Relaxed structures: P42/nmc ZrO2(100) on P-31m CaSb2O6(10-12)

3 cells of ZrO2(100) on 1 of CaSb2O6(10-12), with [001] along [1-210]; the film is strained by +1.0% and −3.8% in the plane and +2.3% along its normal. The learned potential PET-MAD placed the film on the substrate, for up to three pairs of terminations. DFT then relaxed up to 6 Å on each side of the interface, with the rest of the substrate held and the rest of the film rigid, and the same atoms of each slab alone.

The interface (9 Ca, 120 O, 18 Sb and 33 Zr atoms), relaxed in r2SCAN+rVV10:
180
Lattice="5.2529 0 0 0 10.3765 0 0 0 53.76" pbc="T T F"
O 0.465 4.649 7.23
O 4.795 1.276 7.398
Sb 0.31 2.856 8.001
O 3.603 6.506 8.006
Ca 5.187 9.666 8.421
O 1.991 2.406 8.608
O 0.934 7.487 8.557
Sb 5.198 5.731 8.844
O 4.58 3.854 9.38
O 3.241 9.002 9.417
Sb 2.6 7.085 9.596
O 1.619 5.382 9.895
O 0.94 0.024 10.322
Ca 2.639 3.29 10.521
O 4.266 6.444 10.505
O 3.605 1.064 10.884
Sb 2.615 9.729 11.178
O 1.91 7.878 11.321
O 0.698 2.525 11.717
Sb 5.244 0.677 11.945
O 4.281 9.319 12.197
O 3.606 4.025 12.519
Ca 5.237 7.164 12.594
O 1.66 0.017 12.814
O 0.966 5.055 13.087
Sb 0 3.338 13.391
O 4.559 1.484 13.618
O 3.32 6.522 13.892
Sb 2.626 4.668 14.12
O 1.66 2.952 14.423
O 0.966 7.99 14.697
Ca 2.626 0.809 14.849
O 4.287 4.005 15.001
O 3.593 9.044 15.275
Sb 2.626 7.327 15.578
O 1.933 5.473 15.806
O 0.694 0.135 16.079
Sb 0 8.657 16.307
O 4.287 6.94 16.61
O 3.593 1.602 16.884
Ca 0 4.798 17.036
O 1.66 7.994 17.188
O 0.966 2.656 17.462
Sb 0 0.939 17.765
O 4.559 9.462 17.993
O 3.32 4.123 18.267
Sb 2.626 2.269 18.494
O 1.66 0.552 18.798
O 0.966 5.591 19.071
Ca 2.626 8.787 19.224
O 4.287 1.606 19.376
O 3.593 6.645 19.649
Sb 2.626 4.928 19.953
O 1.933 3.074 20.18
O 0.694 8.112 20.454
Sb 0 6.258 20.682
O 4.287 4.541 20.985
O 3.574 9.561 21.266
Ca 5.246 2.394 21.378
O 1.664 5.61 21.563
O 0.954 0.254 21.858
Sb 5.241 8.913 22.134
O 4.551 7.066 22.365
O 3.312 1.688 22.586
Sb 2.617 10.234 22.88
O 1.634 8.54 23.201
O 0.993 3.166 23.359
Ca 2.629 6.439 23.661
O 4.277 9.571 23.747
O 3.655 4.225 23.847
Sb 2.667 2.558 24.24
O 1.986 0.698 24.601
O 0.639 5.743 24.781
Sb 0.023 3.863 24.944
O 4.334 2.127 25.266
O 3.443 7.37 25.71
O 1.752 3.374 25.802
Ca 0.016 10.258 25.784
O 0.862 8.174 26.233
Sb 5.065 6.565 26.403
O 4.32 4.707 26.479
Zr 2.471 8.182 27.516
O 3.756 9.792 27.499
O 1.262 6.06 27.709
O 1.252 10.072 27.928
O 4.006 2.718 28.063
Zr 2.838 4.4 28.061
O 3.964 6.671 28.098
O 1.488 2.791 28.193
Zr 2.839 1.097 28.3
O 4.336 4.609 29.633
O 1.789 8 29.572
Zr 0.202 2.854 29.739
O 4.347 0.988 29.812
O 1.727 4.693 29.845
Zr 0.19 6.37 29.802
Zr 0.366 9.739 29.791
O 1.752 1.081 30.007
O 4.458 8.154 30.078
O 3.849 2.88 31.588
O 3.889 6.263 31.602
Zr 2.827 8.045 31.612
O 1.171 2.911 31.667
Zr 2.731 4.591 31.67
O 1.224 6.396 31.659
O 1.246 9.669 31.659
Zr 2.831 1.125 31.764
O 3.844 9.798 31.841
O 1.793 1.136 33.511
O 4.391 1.135 33.511
Zr 0.214 2.863 33.511
O 1.793 4.595 33.511
O 4.391 4.593 33.511
Zr 0.214 6.322 33.511
O 1.793 8.053 33.511
O 4.391 8.052 33.511
Zr 0.214 9.781 33.511
O 3.87 2.858 35.35
O 3.87 6.317 35.35
O 3.87 9.775 35.35
Zr 2.792 1.129 35.351
O 1.215 2.856 35.35
Zr 2.792 4.588 35.351
O 1.215 6.315 35.35
Zr 2.792 8.047 35.351
O 1.215 9.774 35.35
O 1.793 1.136 37.189
O 4.391 1.135 37.19
Zr 0.214 2.863 37.189
O 1.793 4.595 37.189
O 4.391 4.593 37.19
Zr 0.214 6.322 37.189
O 1.793 8.053 37.189
O 4.391 8.052 37.19
Zr 0.214 9.781 37.189
Zr 2.792 1.129 39.029
O 1.215 2.856 39.029
O 3.87 2.858 39.028
Zr 2.792 4.588 39.029
O 1.215 6.315 39.029
O 3.87 6.317 39.028
Zr 2.792 8.047 39.029
O 1.215 9.774 39.029
O 3.87 9.775 39.028
O 1.793 1.136 40.867
O 4.391 1.135 40.868
Zr 0.214 2.863 40.868
O 1.793 4.595 40.867
O 4.391 4.593 40.868
Zr 0.214 6.322 40.868
O 1.793 8.053 40.867
O 4.391 8.052 40.868
Zr 0.214 9.781 40.868
Zr 2.87 1.135 42.574
O 3.896 2.864 42.616
Zr 2.87 4.593 42.574
O 3.896 6.323 42.616
Zr 2.87 8.052 42.574
O 3.896 9.782 42.616
O 1.259 2.865 42.751
O 1.259 6.324 42.751
O 1.259 9.783 42.751
O 2.179 1.135 44.557
O 4.835 1.134 44.636
O 2.179 4.593 44.557
O 4.835 4.593 44.636
O 2.179 8.052 44.557
O 4.835 8.051 44.636
Zr 0.777 2.863 44.888
Zr 0.777 6.322 44.888
Zr 0.777 9.781 44.888
Zr 3.453 1.134 46.153
Zr 3.453 4.593 46.153
Zr 3.453 8.052 46.153
O 2.128 2.865 46.453
O 4.621 2.863 46.536
O 2.128 6.324 46.453
O 4.621 6.322 46.536
O 2.128 9.783 46.453
O 4.621 9.78 46.536

The strained slab of P42/nmc ZrO2(100) alone (66 O and 33 Zr atoms), relaxed in r2SCAN+rVV10:
99
Lattice="5.2529 0 0 0 10.3765 0 0 0 32" pbc="T T F"
O 2.135 2.866 6.743
O 4.638 2.866 6.666
O 2.135 6.325 6.743
O 4.637 6.325 6.666
O 2.135 9.784 6.743
O 4.638 9.784 6.666
Zr 3.458 1.137 7.035
Zr 3.458 4.596 7.035
Zr 3.458 8.055 7.035
Zr 0.776 2.866 8.307
Zr 0.776 6.325 8.307
Zr 0.776 9.784 8.307
O 2.171 1.137 8.624
O 4.825 1.137 8.565
O 2.171 4.596 8.624
O 4.825 4.596 8.565
O 2.171 8.055 8.624
O 4.825 8.055 8.565
O 1.272 2.867 10.434
O 1.272 6.325 10.434
O 1.272 9.784 10.434
Zr 2.88 1.137 10.607
O 3.907 2.866 10.564
Zr 2.88 4.595 10.606
O 3.907 6.325 10.564
Zr 2.88 8.054 10.607
O 3.907 9.784 10.564
O 1.801 1.138 12.32
O 4.399 1.137 12.32
Zr 0.222 2.866 12.32
O 1.801 4.597 12.32
O 4.399 4.596 12.32
Zr 0.222 6.324 12.32
O 1.801 8.056 12.32
O 4.399 8.055 12.32
Zr 0.222 9.783 12.32
Zr 2.8 1.131 14.16
O 1.223 2.858 14.159
O 3.878 2.86 14.159
Zr 2.8 4.59 14.16
O 1.223 6.317 14.159
O 3.878 6.319 14.159
Zr 2.8 8.049 14.16
O 1.223 9.776 14.159
O 3.878 9.778 14.159
O 1.801 1.138 15.998
O 4.399 1.137 15.998
Zr 0.222 2.866 15.998
O 1.801 4.597 15.998
O 4.399 4.596 15.998
Zr 0.222 6.324 15.998
O 1.801 8.056 15.998
O 4.399 8.055 15.998
Zr 0.222 9.783 15.998
Zr 2.8 1.131 17.838
O 1.223 2.858 17.838
O 3.878 2.86 17.837
Zr 2.8 4.59 17.838
O 1.223 6.317 17.838
O 3.878 6.319 17.837
Zr 2.8 8.049 17.838
O 1.223 9.776 17.838
O 3.878 9.778 17.837
O 1.801 1.138 19.676
O 4.399 1.137 19.677
Zr 0.222 2.866 19.677
O 1.801 4.597 19.676
O 4.399 4.596 19.677
Zr 0.222 6.324 19.677
O 1.801 8.056 19.676
O 4.399 8.055 19.677
Zr 0.222 9.783 19.677
Zr 2.878 1.137 21.383
O 3.904 2.866 21.425
Zr 2.878 4.596 21.383
O 3.904 6.325 21.425
Zr 2.878 8.055 21.383
O 3.904 9.784 21.425
O 1.267 2.867 21.56
O 1.267 6.326 21.56
O 1.267 9.785 21.56
O 2.187 1.137 23.366
O 4.843 1.136 23.445
O 2.187 4.596 23.366
O 4.843 4.595 23.445
O 2.187 8.055 23.366
O 4.843 8.054 23.445
Zr 0.785 2.865 23.697
Zr 0.785 6.324 23.697
Zr 0.785 9.783 23.697
Zr 3.461 1.137 24.962
Zr 3.461 4.595 24.962
Zr 3.461 8.054 24.962
O 2.136 2.867 25.262
O 4.629 2.865 25.345
O 2.136 6.326 25.262
O 4.629 6.324 25.345
O 2.136 9.785 25.262
O 4.629 9.783 25.345
